Relaxed structures from a DFT study of As on N's site in ScAl7N8 (Cm)

They can include metastable forms and reference structures, such as a clean host or a free molecule. Learned potentials proposed many of the starting structures, and made any amorphous part.

A periodic cell (Al28AsN31Sc4, charge +4), relaxed in r2SCAN:
64
Lattice="-5.0116 6.3218 5.4805 5.0116 6.3218 -5.4805 -5.0257 6.3218 -5.484" pbc="T T T"
Al 0.008 11.017 -8.183
N -0.646 9.434 -7.439
Al -2.52 9.444 -7.315
N -0.573 12.586 -7.309
Al -2.478 12.675 -7.312
Al -2.7 15.852 -7.057
N -3.083 9.447 -5.474
Sc -0.001 9.386 -5.514
N -2.985 12.608 -5.481
Al -0.04 12.626 -5.491
N 2.127 9.243 -5.444
N -3.151 15.828 -5.323
As 2.498 7.245 -5.249
Al -2.454 11.044 -4.591
N -0.56 11.088 -4.56
Al -2.507 14.193 -4.583
N -0.636 7.801 -4.457
N -5.683 7.886 -4.55
Al -2.504 7.946 -4.489
N -5.772 10.764 -4.487
N -5.642 14.254 -4.528
N -5.613 17.33 -4.51
Al 0.027 10.995 -2.803
N -3.073 11.055 -2.754
Al -4.998 14.21 -2.774
N -3.097 14.236 -2.804
Al 0.026 4.747 -2.746
N 1.918 4.737 -2.67
Al -4.957 7.766 -2.678
N -3.109 7.914 -2.717
Al 0.076 7.875 -2.719
Al -4.976 11.033 -2.746
N -3.099 4.707 -2.64
N 1.96 8.021 -2.566
N -5.769 9.413 -2.074
Al -2.347 12.687 -2.107
Al -7.494 12.628 -1.965
N -0.487 12.599 -2.043
Al -2.415 3.094 -1.88
N -0.526 3.119 -1.882
Al -2.488 6.322 -1.852
N -0.609 6.307 -1.927
N -5.575 12.601 -1.872
Al -2.419 9.498 -1.837
N -0.525 9.474 -1.824
Al 0.054 3.116 -0.11
Sc -5.031 9.479 -0.082
Sc -9.9 12.571 -0.11
Sc -0.025 6.23 0.016
N -3.091 6.358 -0.036
Al -0.052 9.443 0.036
N -2.954 9.518 -0.014
N -7.792 12.612 -0.021
Al -5.736 12.608 0.004
Al -2.594 4.867 0.866
N -5.628 7.823 0.911
Al -2.482 7.913 0.908
N -5.644 11.08 0.993
Al -2.411 10.868 1.126
Al -7.526 10.995 1.066
Al -1.85 2.774 1.776
Al -4.957 7.889 2.649
N -3.061 4.659 2.694
N -3.074 7.885 2.707

A periodic cell (Al28AsN31Sc4, charge +3, atomic moments summing to 0.6 μB), relaxed in r2SCAN:
64
Lattice="-5.0116 6.3218 5.4805 5.0116 6.3218 -5.4805 -5.0257 6.3218 -5.484" pbc="T T T"
Al 0.033 11.026 -8.141
N -0.655 9.446 -7.402
Al -2.536 9.407 -7.258
Al -2.451 12.615 -7.279
N -0.543 12.614 -7.288
Al -2.537 15.824 -7.255
N -3.073 9.43 -5.453
Sc 0.002 9.439 -5.474
Al -5.004 9.479 -5.473
N 2.08 9.47 -5.461
Sc -5.03 12.613 -5.47
N -2.96 12.613 -5.47
Al -5.007 15.748 -5.47
N -3.075 15.797 -5.452
Al 0 12.614 -5.444
Al -2.482 11.018 -4.601
Al -2.483 14.209 -4.601
N -0.636 7.795 -4.452
Al -2.555 7.94 -4.452
N -5.534 7.957 -4.466
N -5.643 10.933 -4.497
N -0.606 11.113 -4.495
N -5.643 14.293 -4.496
N -5.539 17.271 -4.467
Al 2.693 8.2 -4.272
Al -5.011 11 -2.752
N -3.1 10.973 -2.806
Al -5.011 14.227 -2.752
N -3.102 14.255 -2.808
N -3.088 4.696 -2.67
Al 0.02 4.732 -2.695
Al -4.976 7.879 -2.659
N -3.087 7.888 -2.672
Al 0.022 7.852 -2.695
Al 0.006 11.007 -2.746
N 1.929 4.68 -2.623
N 1.93 7.907 -2.622
Al -2.468 12.615 -2.239
N -0.627 6.292 -1.92
N -5.667 9.459 -1.923
Al -7.546 12.614 -1.94
N -5.622 12.613 -1.877
N -0.632 12.612 -1.931
Al -2.438 3.115 -1.816
N -0.541 3.127 -1.813
Al -2.505 6.292 -1.809
Al -2.436 9.467 -1.816
N -0.538 9.457 -1.812
N -3.065 6.293 0.02
N -2.933 9.435 0.018
Sc -5.011 9.467 0.008
Sc -9.968 12.613 -0.004
N -7.825 12.615 0.004
Al -5.825 12.613 -0.003
As -3.162 12.618 -0.005
Al -2.483 4.748 0.939
Al -2.483 7.838 0.941
N -5.618 7.793 0.986
Al -7.568 10.965 1.029
N -5.653 11.109 1.029
Al -2.325 10.71 1.205
N -3.107 4.719 2.746
Al -5.007 7.897 2.736
N -3.109 7.866 2.747

A periodic cell (Al28AsN31Sc4, charge +6), relaxed in r2SCAN:
64
Lattice="-5.0116 6.3218 5.4805 5.0116 6.3218 -5.4805 -5.0257 6.3218 -5.484" pbc="T T T"
Al 0.057 11.185 -8.171
N -0.767 9.532 -7.547
Al -2.461 12.727 -7.35
N -0.579 12.704 -7.352
Al -2.753 9.491 -7.155
Sc -0.038 9.513 -5.56
N 2.047 9.499 -5.558
Al -0.747 6.388 -5.521
Al -0.066 12.649 -5.519
N -2.993 12.678 -5.545
N -3.072 15.851 -5.531
N -3.15 9.529 -5.41
Al -2.468 14.26 -4.654
Al -2.516 11.114 -4.592
N -0.645 11.165 -4.554
N -0.66 7.906 -4.53
N -5.596 7.979 -4.547
Al -2.541 8.009 -4.475
N -5.655 11.033 -4.542
N -5.735 14.434 -4.519
N -5.729 17.303 -4.513
Al 2.65 8.241 -4.401
Al -6.617 15.852 -3.716
N 1.96 4.754 -2.89
N -3.104 4.753 -2.781
Al -0.038 4.812 -2.79
Al 0.002 7.922 -2.799
N 1.905 7.938 -2.767
Al -5.029 11.085 -2.784
Al 0.021 11.1 -2.82
N -3.075 14.292 -2.811
Al -5.002 7.966 -2.74
N -3.11 7.979 -2.688
N -3.108 11.097 -2.75
Al -4.942 14.199 -2.738
Al -2.378 12.691 -2.255
N -0.625 6.363 -1.979
N -5.685 9.53 -1.999
Al -7.51 12.687 -1.993
N -0.582 12.701 -1.958
Al -2.414 3.198 -1.88
N -0.485 3.216 -1.866
Al -2.508 6.352 -1.916
N -0.54 9.53 -1.896
Al -7.553 9.565 -1.893
Al -2.423 9.551 -1.883
N -5.598 12.683 -1.896
Al 0.083 9.491 -0.158
N -3.127 6.265 -0.113
Sc -5.063 9.538 -0.08
N -7.822 12.701 -0.061
Al -0.044 3.222 0.008
Sc -0.04 6.377 -0.039
Sc -9.945 12.67 -0.047
N -2.904 9.618 0.079
As -2.684 11.407 0.734
Al -2.674 7.737 0.783
Al -2.499 4.765 0.869
N -5.593 7.854 0.919
Al -7.523 11.039 0.93
N -5.636 11.177 0.94
N -3.059 8.021 2.63
N -3.11 4.805 2.669
Al -5.006 7.97 2.674

A periodic cell (Al56AsN63Sc8, charge +6), relaxed in r2SCAN:
128
Lattice="-10.0372 -6.3218 -0.0035 10.0372 -6.3218 0.0035 0.0141 -6.3218 10.9645" pbc="T T T"
N 1.952 -9.464 0.008
Sc -9.955 -6.289 -0.004
Sc 0.06 -6.343 0.007
N 2.088 -6.333 0
N -2.892 -3.161 0.004
N 2.021 -3.186 0.007
N -2.907 -9.417 0.119
As -2.699 -7.634 0.791
Al -2.685 -11.285 0.854
Al 2.59 -7.892 0.948
Al 7.61 -7.903 0.933
Al 2.588 -4.772 0.944
Al 2.53 -10.98 1.001
N -0.688 -10.906 1.011
Al -7.541 -7.972 0.992
N -0.705 -8.04 1.03
N -5.622 -7.828 0.994
N 4.443 -7.85 0.983
N 4.502 -4.851 0.958
N -5.639 -4.802 1.011
N -0.507 -4.67 0.989
N -0.524 -1.641 0.957
Al -2.281 -4.385 1.168
Al -1.577 -9.492 1.817
N -3.024 -10.997 2.698
Al -5.062 -7.871 2.749
N -3.047 -7.912 2.655
Al 5.069 -7.89 2.739
N 6.989 -7.876 2.736
Al 5.026 -4.759 2.738
Al 0.088 -11.143 2.823
N 1.93 -11.041 2.777
N -8.085 -7.927 2.779
N 1.952 -7.913 2.751
Al 0.113 -7.817 2.845
Al -4.997 -4.753 2.755
N -3.076 -4.754 2.765
Al 0.117 -4.708 2.78
N 2.005 -4.723 2.756
Al 0.045 -1.615 2.758
N -0.746 -9.465 3.46
N -5.63 -6.317 3.54
N 4.436 -6.319 3.528
N -0.63 -3.173 3.527
Al -2.422 -12.662 3.676
N -0.52 -12.666 3.679
Al 2.522 -12.653 3.668
Al -7.43 -9.486 3.683
N -5.463 -9.476 3.676
Al 2.614 -9.473 3.682
N 4.516 -9.478 3.659
Al 7.53 -9.448 3.695
Al -2.398 -6.261 3.699
N -0.507 -6.288 3.674
Al 2.558 -6.312 3.654
Al -2.752 -9.504 3.854
N -2.952 -12.627 5.477
Al 0.051 -12.648 5.537
N 1.988 -12.64 5.499
Sc 5.006 -12.645 5.497
Sc -10.029 -9.481 5.478
N -7.954 -9.482 5.48
Sc -0.017 -9.487 5.465
N 2.038 -9.49 5.469
Al 5.048 -9.487 5.514
N 7.001 -9.492 5.504
N -2.949 -6.339 5.472
Al 0.063 -6.317 5.539
N 2.001 -6.326 5.488
Sc 4.999 -6.326 5.486
Al -5.059 -9.48 5.582
N -3.092 -9.467 5.606
Al -2.472 -14.234 6.372
Al 2.55 -14.229 6.432
Al -7.489 -11.052 6.417
Al -2.475 -11.068 6.424
Al 2.562 -11.052 6.424
Al 7.572 -11.08 6.427
Al 2.552 -7.928 6.409
N -0.598 -14.126 6.482
N -0.594 -11.145 6.479
N -5.613 -10.986 6.492
N 4.442 -10.967 6.469
N -5.616 -7.983 6.493
N 4.434 -8.003 6.464
Al -2.46 -7.866 6.464
N -0.577 -7.825 6.461
N -0.587 -4.838 6.467
N -3.091 -14.254 8.234
Al 0.07 -14.219 8.206
N 1.943 -14.216 8.243
N -8.117 -11.063 8.226
Al 0.075 -11.059 8.225
N 1.954 -11.088 8.235
Al 5.047 -11.06 8.222
Al -5.004 -11.047 8.241
N -3.084 -11.048 8.249
Al -4.978 -7.925 8.234
N -3.063 -7.934 8.247
Al 0.036 -7.902 8.224
N 1.932 -7.911 8.218
Al 5.02 -7.924 8.215
Al 0.029 -4.772 8.205
N 6.971 -11.055 8.267
Al -2.386 -12.65 8.743
Al -7.507 -12.649 9.01
N -5.626 -9.491 9.043
N 4.409 -9.487 9.021
Al -2.415 -15.81 9.08
N -0.533 -15.802 9.118
Al 2.542 -15.803 9.093
N -5.577 -12.651 9.113
N -0.605 -12.651 9.064
Al 2.6 -12.651 9.111
N 4.496 -12.651 9.124
Al 7.548 -12.677 9.092
Al -2.397 -9.482 9.133
N -0.497 -9.494 9.144
Al 2.522 -9.496 9.095
N -0.59 -6.328 9.073
Al 0.114 -15.822 10.846
N 6.952 -12.751 10.908
Al 4.991 -12.704 10.942
Sc 4.963 -9.478 10.936
N -7.799 -12.636 10.959
Al -5.75 -12.626 10.959
Sc -4.958 -9.507 10.955
Al 0.1 -9.475 10.951

A periodic cell (Al28AsN31Sc4, charge +6), relaxed in r2SCAN:
64
Lattice="-5.0116 6.3218 5.4805 5.0116 6.3218 -5.4805 -5.0257 6.3218 -5.484" pbc="T T T"
Al 0.037 11.058 -8.144
Al -2.49 9.486 -7.255
N -0.619 9.499 -7.343
Al -2.431 12.64 -7.282
N -0.53 12.64 -7.249
N -2.773 6.317 -5.471
N -3.095 9.433 -5.457
Al -5.02 9.466 -5.458
Al -5.02 15.811 -5.457
N -3.094 15.846 -5.457
Sc -4.965 6.317 -5.409
Al -0.783 6.317 -5.394
Sc -0.031 9.531 -5.401
N 2.047 9.487 -5.449
N -2.97 12.639 -5.428
Al -2.632 10.988 -4.65
Al -2.633 14.291 -4.646
N -0.627 7.86 -4.458
N -5.598 7.972 -4.455
N -5.583 10.954 -4.491
N -5.583 14.324 -4.491
N -5.598 17.306 -4.455
Al -2.513 7.97 -4.437
Al 2.652 8.212 -4.306
N -0.729 11.237 -4.334
Al -1.524 12.636 -3.25
N -3.094 4.685 -2.671
N 1.933 4.748 -2.66
Al 0.018 4.778 -2.708
Al -4.974 7.9 -2.663
Al 0.018 7.856 -2.708
N 1.933 7.887 -2.661
N -3.093 7.952 -2.671
Al 0.173 10.925 -2.656
Al -5.088 10.963 -2.746
N -3.045 11.198 -2.661
N -3.049 14.084 -2.66
Al -5.086 14.316 -2.746
N -0.648 6.317 -1.934
N -5.63 9.458 -1.862
Al -7.82 12.64 -1.882
N -0.249 12.638 -1.936
Al -2.412 3.156 -1.765
N -0.521 3.181 -1.789
Al -2.518 6.318 -1.83
Al -7.501 9.47 -1.775
Al -2.411 9.48 -1.765
N -0.52 9.454 -1.789
N -5.285 12.639 -1.758
As -3.379 12.642 -1.44
Al -4.965 6.317 0.025
N -3.047 6.317 0.038
Sc -0.035 6.317 -0.015
N -2.965 9.469 0.031
Sc -5.043 9.426 0.08
Al -2.431 4.754 0.924
Al -2.431 7.879 0.925
Al -7.525 10.987 1.044
N -5.638 11.096 1.022
N -5.742 7.718 1.147
Al -2.359 10.742 1.177
N -2.977 4.694 2.74
N -2.98 7.941 2.741
Al -4.842 8.03 2.824

A periodic cell (Al56AsN63Sc8, charge +6), relaxed in r2SCAN:
128
Lattice="-10.0372 -6.3218 -0.0035 10.0372 -6.3218 0.0035 0.0141 -6.3218 10.9645" pbc="T T T"
Sc -5.001 -9.49 0.007
Al 0.076 -9.494 0.03
N 1.993 -9.456 0.004
Sc -9.953 -6.322 0.022
Sc 0.045 -6.322 0.004
Al 5.072 -6.321 0.02
N 7.028 -6.322 0.002
Sc -5.001 -3.154 0.007
Al 0.076 -3.15 0.03
N 1.993 -3.188 0.004
Al -5.805 -6.322 0.087
Al -2.448 -11.108 0.944
Al 2.584 -7.87 0.947
Al 7.589 -7.858 0.948
Al 2.584 -4.774 0.948
N -0.557 -10.98 0.988
Al 2.501 -10.955 1.016
Al -7.536 -8.01 1.012
N -0.541 -7.993 0.999
N -5.649 -7.855 1.01
N 4.462 -7.811 0.973
N -5.649 -4.789 1.01
N 4.462 -4.832 0.973
N -0.541 -4.651 0.999
N -0.557 -1.664 0.987
Al -2.312 -8.251 1.154
Al -2.311 -4.393 1.154
Al -4.991 -11.074 2.734
N 1.964 -7.923 2.75
Al 5.047 -7.892 2.736
N -3.068 -11.068 2.757
N 1.908 -11.05 2.78
Al 0.015 -11.04 2.769
N -8.129 -7.915 2.777
Al -5.006 -7.876 2.751
N -3.088 -7.88 2.758
Al 0.083 -7.914 2.789
N 6.969 -7.897 2.761
Al -5.005 -4.767 2.751
N -3.087 -4.764 2.758
Al 0.083 -4.73 2.79
N 1.964 -4.721 2.751
Al 0.015 -1.604 2.769
N -5.653 -6.322 3.541
N 4.406 -6.322 3.514
Al -2.454 -12.643 3.643
Al 2.504 -12.644 3.647
N -5.548 -9.473 3.641
N -0.637 -9.471 3.576
N 4.489 -9.492 3.643
Al 2.524 -6.322 3.615
N -0.637 -3.173 3.575
N -0.549 -12.643 3.688
Al -7.464 -9.482 3.659
Al -2.519 -9.481 3.655
Al 2.574 -9.484 3.662
Al 7.518 -9.485 3.659
Al -2.394 -6.322 3.659
N -0.493 -6.322 3.658
Sc 4.924 -6.322 5.444
Sc -0.017 -15.747 5.512
N -2.989 -12.643 5.53
Al 0.064 -12.644 5.468
N 1.956 -12.644 5.512
N 6.96 -9.568 5.472
N -7.993 -9.454 5.482
Sc -0.017 -9.54 5.512
N 2.045 -9.512 5.484
Al 5.002 -9.54 5.464
Al -5.036 -9.426 5.462
N -3.077 -9.397 5.469
Sc -4.976 -6.322 5.461
N -2.906 -6.322 5.471
Al 0.071 -6.322 5.494
N 2.035 -6.322 5.487
Al -2.641 -14.333 6.255
Al -2.64 -10.955 6.255
Al 2.595 -14.225 6.423
Al 2.595 -11.063 6.423
Al 7.612 -11.112 6.428
Al -7.497 -11.027 6.38
N -5.591 -10.938 6.421
N 4.447 -8.028 6.423
Al -2.425 -7.853 6.425
Al 2.54 -7.939 6.383
N 4.458 -10.995 6.471
N -5.579 -7.971 6.468
N -0.534 -7.829 6.458
N -0.534 -4.814 6.457
N -0.74 -14.045 6.586
N -0.74 -11.242 6.586
Al -1.585 -12.644 7.589
Al -5.075 -10.951 8.148
N 2.015 -14.223 8.233
N -3.077 -14.111 8.246
N -3.077 -11.178 8.246
Al -9.973 -11.081 8.214
N -8.041 -11.059 8.219
N 2.015 -11.065 8.233
Al 5.092 -11.069 8.222
N 7.015 -11.029 8.238
Al 4.962 -8.016 8.15
Al -4.945 -7.897 8.219
N -3.023 -7.938 8.235
Al 0.064 -7.885 8.218
N 1.997 -7.908 8.222
Al 0.18 -14.287 8.308
Al 0.18 -11 8.309
Al -7.594 -12.644 9.046
N -0.486 -12.644 9.008
N -5.592 -9.465 9.036
N 4.445 -9.501 9.039
Al 2.567 -15.793 9.134
N -5.35 -12.644 9.148
Al 2.643 -12.644 9.142
N 4.551 -12.643 9.142
Al 7.587 -12.644 9.131
Al 2.567 -9.495 9.134
N -0.537 -6.322 9.053
Al -2.365 -15.835 9.162
N -0.475 -15.818 9.155
Al -2.365 -9.453 9.162
N -0.475 -9.47 9.156
As -3.358 -12.645 9.452
N -7.755 -12.644 10.936
N -2.904 -15.819 10.955
N 2.101 -12.644 10.953
N -2.904 -9.469 10.955

A periodic cell (Al56AsN63Sc8, charge +5, atomic moments summing to 0.6 μB), relaxed in r2SCAN:
128
Lattice="-10.0372 -6.3218 -0.0035 10.0372 -6.3218 0.0035 0.0141 -6.3218 10.9645" pbc="T T T"
Al 0.051 -9.501 0.026
N 1.969 -9.461 0.013
Sc 5.02 -9.467 0.01
Al -5.769 -6.328 0.004
Sc 0.066 -6.3 0.033
N 2.079 -6.316 0.002
Al 5.047 -6.314 0.025
N 6.998 -6.313 0.006
N 1.991 -3.171 0.004
N -2.934 -3.082 0.003
Al 0.077 -3.117 0.033
Al -2.468 -11.102 0.938
N -0.579 -10.975 0.993
Al 2.499 -10.987 1
Al -7.536 -7.974 1.004
N -0.561 -7.976 0.989
Al 2.575 -7.881 0.957
N -5.649 -7.841 1.003
N 4.445 -7.803 0.985
Al 7.583 -7.839 0.962
N -5.651 -4.802 0.984
Al 2.581 -4.75 0.957
N 4.454 -4.821 0.982
N -0.51 -4.621 1.002
Al -2.326 -4.459 1.037
N -0.56 -1.636 0.989
Al -2.342 -8.255 1.128
Al -4.997 -11.075 2.744
Al -5.014 -7.878 2.743
N -3.093 -7.892 2.747
Al 5.041 -7.891 2.746
Al -5.005 -4.775 2.723
N -3.08 -4.783 2.685
N -3.075 -11.077 2.771
N 1.9 -11.053 2.776
Al 0.006 -11.042 2.765
Al -10.022 -7.919 2.762
N -8.128 -7.919 2.783
Al 0.067 -7.911 2.792
N 1.949 -7.918 2.756
N 6.964 -7.888 2.778
Al 0.08 -4.721 2.79
N 1.964 -4.724 2.762
N -5.656 -6.32 3.537
N 4.408 -6.323 3.539
Al 2.501 -12.642 3.643
N -0.647 -9.471 3.576
N 4.472 -9.501 3.63
Al 7.514 -9.517 3.6
Al -2.413 -6.323 3.636
Al 2.525 -6.323 3.635
N -0.639 -3.167 3.565
Al -2.453 -12.645 3.672
N -0.552 -12.641 3.691
Al -7.46 -9.482 3.664
N -5.549 -9.473 3.655
Al -2.533 -9.484 3.657
Al 2.56 -9.49 3.657
N -0.505 -6.317 3.656
N 6.925 -9.653 5.386
N -2.936 -6.342 5.443
Sc -0.005 -15.787 5.497
Al 0.058 -12.661 5.469
N 1.946 -12.648 5.509
Sc -0.034 -9.55 5.515
Al 4.967 -9.555 5.462
N -7.98 -9.469 5.492
N 2.029 -9.516 5.485
Al -5.058 -9.437 5.491
N -3.094 -9.396 5.472
Sc -5.007 -6.329 5.465
Al 0.066 -6.333 5.498
N 2.029 -6.326 5.501
Sc 4.937 -6.333 5.477
N -2.958 -12.668 5.605
Al -2.69 -14.467 6.234
Al -2.663 -10.924 6.307
Al 2.558 -14.225 6.436
Al 2.556 -11.07 6.433
Al 7.585 -11.142 6.408
Al -7.479 -11.037 6.413
N 4.453 -8.04 6.441
Al 2.55 -7.949 6.406
Al -2.448 -7.849 6.419
N -0.562 -7.84 6.449
N 4.412 -11.007 6.475
N -5.558 -10.949 6.475
N -5.619 -7.973 6.481
N -0.565 -4.832 6.451
N -0.709 -14.084 6.551
N -0.766 -11.276 6.596
Al -1.753 -12.767 7.459
N -3.032 -14.259 8.081
N -8.093 -11.06 8.219
Al 5.07 -11.055 8.218
N 6.982 -11.056 8.214
Al -4.976 -7.908 8.226
N -3.06 -7.913 8.222
Al 0.042 -7.873 8.214
N 1.937 -7.915 8.213
Al 5.067 -7.929 8.201
Al 0.037 -4.779 8.215
Al 0.098 -14.344 8.284
N 1.936 -14.2 8.259
Al -5.059 -11.051 8.251
N -3.057 -11.119 8.326
N 1.928 -11.084 8.251
Al 0.08 -10.978 8.29
Al -7.511 -12.656 9.022
N -0.753 -12.632 9.05
N -5.625 -9.477 9.036
N 4.428 -9.481 9.014
N -0.592 -6.328 9.045
Al -2.422 -15.815 9.096
Al 2.532 -15.809 9.136
N -5.573 -12.661 9.098
Al 2.624 -12.639 9.148
N 4.516 -12.641 9.143
Al 7.548 -12.633 9.129
Al 2.549 -9.477 9.12
N -0.515 -15.841 9.162
N -0.514 -9.454 9.166
Al -2.401 -9.393 9.171
As -2.627 -12.367 9.746
N -2.922 -15.828 10.932
N -7.79 -12.645 10.947
Sc -9.942 -12.627 10.958
Sc 5.028 -9.475 10.952

A periodic cell (Al56AsN63Sc8, charge +5, atomic moments summing to 0.6 μB), relaxed in r2SCAN:
128
Lattice="-10.0372 -6.3218 -0.0035 10.0372 -6.3218 0.0035 0.0141 -6.3218 10.9645" pbc="T T T"
Sc -4.971 -9.469 -0.002
N -2.892 -9.488 0.017
N 2.004 -9.471 0.01
N -7.827 -6.347 0.007
Al -5.766 -6.331 0.022
N -2.896 -3.299 0.044
N 1.943 -3.197 0.015
Sc 0.061 -0.089 0.027
As -2.575 -5.167 0.37
Al -2.436 -11.076 0.938
Al 7.406 -7.721 0.895
Al 2.589 -4.769 0.945
N -0.534 -11.033 0.955
Al 2.485 -11.002 1.011
Al -7.514 -8.003 1.003
N -0.52 -7.991 0.982
N -5.646 -7.853 1.013
Al 2.595 -7.896 0.95
N 4.502 -7.822 0.97
N -5.652 -4.815 1.028
N 4.447 -4.809 0.981
N -0.697 -4.686 0.967
N -0.741 -1.839 1.022
Al -2.3 -8.243 1.182
Al -1.749 -3.38 1.837
Al -4.973 -11.081 2.739
N -3.055 -11.092 2.74
N 6.987 -7.973 2.728
N 1.944 -4.746 2.744
Al 0.038 -14.222 2.795
Al 0.03 -11.057 2.759
N 1.926 -11.048 2.791
N -8.132 -7.935 2.769
Al -4.994 -7.883 2.759
N -3.079 -7.874 2.786
Al 0.098 -7.943 2.778
N 1.988 -7.932 2.755
Al 5.022 -7.899 2.755
Al 0.102 -4.855 2.831
Al -4.972 -4.757 2.764
N -3.039 -4.645 2.831
N -0.749 -3.22 3.45
N -0.64 -9.489 3.516
N -5.629 -6.32 3.537
N 4.421 -6.326 3.533
N -0.53 -12.664 3.657
Al -2.432 -12.644 3.668
Al 2.523 -12.641 3.658
Al -7.437 -9.499 3.668
N -5.532 -9.488 3.654
Al -2.515 -9.507 3.687
Al 2.605 -9.493 3.688
N 4.54 -9.482 3.701
N -0.512 -6.37 3.68
Al -2.424 -6.297 3.687
Al 2.545 -6.345 3.655
Al 7.301 -9.452 3.93
N -2.955 -12.662 5.475
Al 0.053 -12.655 5.513
N 1.991 -12.653 5.495
Sc 5.01 -12.642 5.494
N -8.001 -9.487 5.46
Al -4.99 -9.483 5.51
N -3.036 -9.473 5.498
Sc 0.007 -9.481 5.467
N 2.078 -9.488 5.489
N -2.951 -6.304 5.491
Al 0.048 -6.334 5.539
N 1.992 -6.325 5.494
Sc 4.999 -6.324 5.489
Sc -0.021 -3.176 5.453
Al 4.977 -9.479 5.597
N 6.942 -9.468 5.679
Al 2.565 -14.247 6.414
N -0.583 -11.164 6.45
Al -2.462 -11.062 6.361
Al 2.558 -11.063 6.429
Al -7.49 -11.044 6.407
Al -2.469 -7.878 6.421
Al 2.546 -7.919 6.428
Al -2.465 -14.194 6.463
N -0.583 -14.155 6.46
Al 7.571 -11.096 6.485
N -5.61 -10.969 6.459
N 4.428 -10.986 6.503
N -5.592 -8.002 6.465
N 4.421 -7.97 6.513
N -0.588 -7.816 6.474
N -0.579 -4.827 6.473
Al 0.088 -14.246 8.199
N 1.97 -14.219 8.228
Al -10 -11.077 8.232
N -8.105 -11.067 8.218
Al 0.086 -11.076 8.179
N 1.959 -11.076 8.241
Al -5.01 -11.041 8.209
N -3.088 -11.026 8.184
Al 5.062 -11.042 8.246
Al -4.985 -7.916 8.221
Al 0.031 -7.883 8.212
N 1.923 -7.909 8.237
Al -4.993 -14.224 8.257
N -3.071 -14.202 8.291
N 6.978 -11.032 8.278
N -3.065 -7.91 8.256
Al -2.37 -12.592 8.84
N -0.55 -12.653 9.001
Al -7.509 -12.643 9.029
N -5.622 -9.485 9.032
Al -2.395 -15.792 9.143
N -0.495 -15.799 9.142
Al 2.529 -15.807 9.103
N -5.577 -12.626 9.134
Al 2.614 -12.649 9.101
N 4.509 -12.644 9.131
Al 7.547 -12.624 9.107
Al -2.413 -9.481 9.05
N -0.526 -9.502 9.107
Al 2.542 -9.49 9.103
N 4.416 -9.473 9.062
N -0.587 -6.329 9.091
Sc 0.112 -12.682 10.915
N 6.967 -12.578 10.932
Al 0.089 -9.509 10.859
Al 0.088 -15.839 10.953
N 2.13 -12.654 10.957
Al 5.001 -12.615 10.957
Sc -5.045 -9.523 10.95

A periodic cell (Al28AsN31Sc4, charge +5, atomic moments summing to 0.6 μB), relaxed in r2SCAN:
64
Lattice="-5.0116 6.3218 5.4805 5.0116 6.3218 -5.4805 -5.0257 6.3218 -5.484" pbc="T T T"
Al 0.124 11.182 -8.108
N -0.801 9.582 -7.625
Al -2.423 12.728 -7.298
N -0.536 12.707 -7.31
Al -2.673 9.433 -7.247
Al -4.837 15.735 -5.673
Sc -0.063 9.497 -5.597
Al -0.842 6.416 -5.52
N -3.132 9.509 -5.473
N 2.027 9.457 -5.526
N -2.989 12.661 -5.506
N -2.951 15.789 -5.529
As 1.724 5.535 -4.657
Al -2.503 11.081 -4.594
N -0.623 11.139 -4.558
Al -2.432 14.224 -4.615
N -0.698 7.926 -4.516
N -5.622 7.997 -4.509
Al -2.565 8.024 -4.455
N -5.645 11.017 -4.523
N -5.72 14.484 -4.519
N -5.14 17.264 -4.522
Al 2.579 8.123 -4.395
N 2.024 4.821 -2.876
Al 0.012 7.923 -2.788
Al -5.012 11.084 -2.763
N -3.104 11.053 -2.755
Al 0.013 11.065 -2.809
Al -5.012 14.262 -2.773
N -3.108 14.277 -2.788
N -3.012 4.743 -2.684
Al -0.015 4.807 -2.686
Al -4.985 7.966 -2.72
N -3.102 7.955 -2.684
N 1.922 7.952 -2.687
Al -2.434 12.656 -2.232
Al -7.537 12.642 -1.989
N -0.637 12.664 -1.976
N -0.494 3.19 -1.863
Al -2.478 6.363 -1.856
N -0.6 6.369 -1.943
Al -7.482 9.544 -1.878
N -5.622 9.535 -1.949
N -0.526 9.507 -1.887
N -5.621 12.706 -1.893
Al -2.409 3.159 -1.84
Al -2.422 9.516 -1.801
Al -0.032 3.212 0.021
Al -5.015 6.322 0.002
N -3.075 6.254 -0.046
Sc -0.042 6.389 0.014
Sc -4.993 9.518 -0.028
N -7.822 12.641 -0.015
N -2.879 9.443 0.063
Al -2.496 4.72 0.893
N -5.581 7.834 0.946
Al -2.605 7.756 0.869
N -5.086 11.379 0.918
Al -8.088 11.013 0.952
Al -1.609 9.93 1.469
N -3.108 4.757 2.698
Al -5.009 7.922 2.693
N -3.119 7.914 2.704
Sc -4.997 6.393 5.409
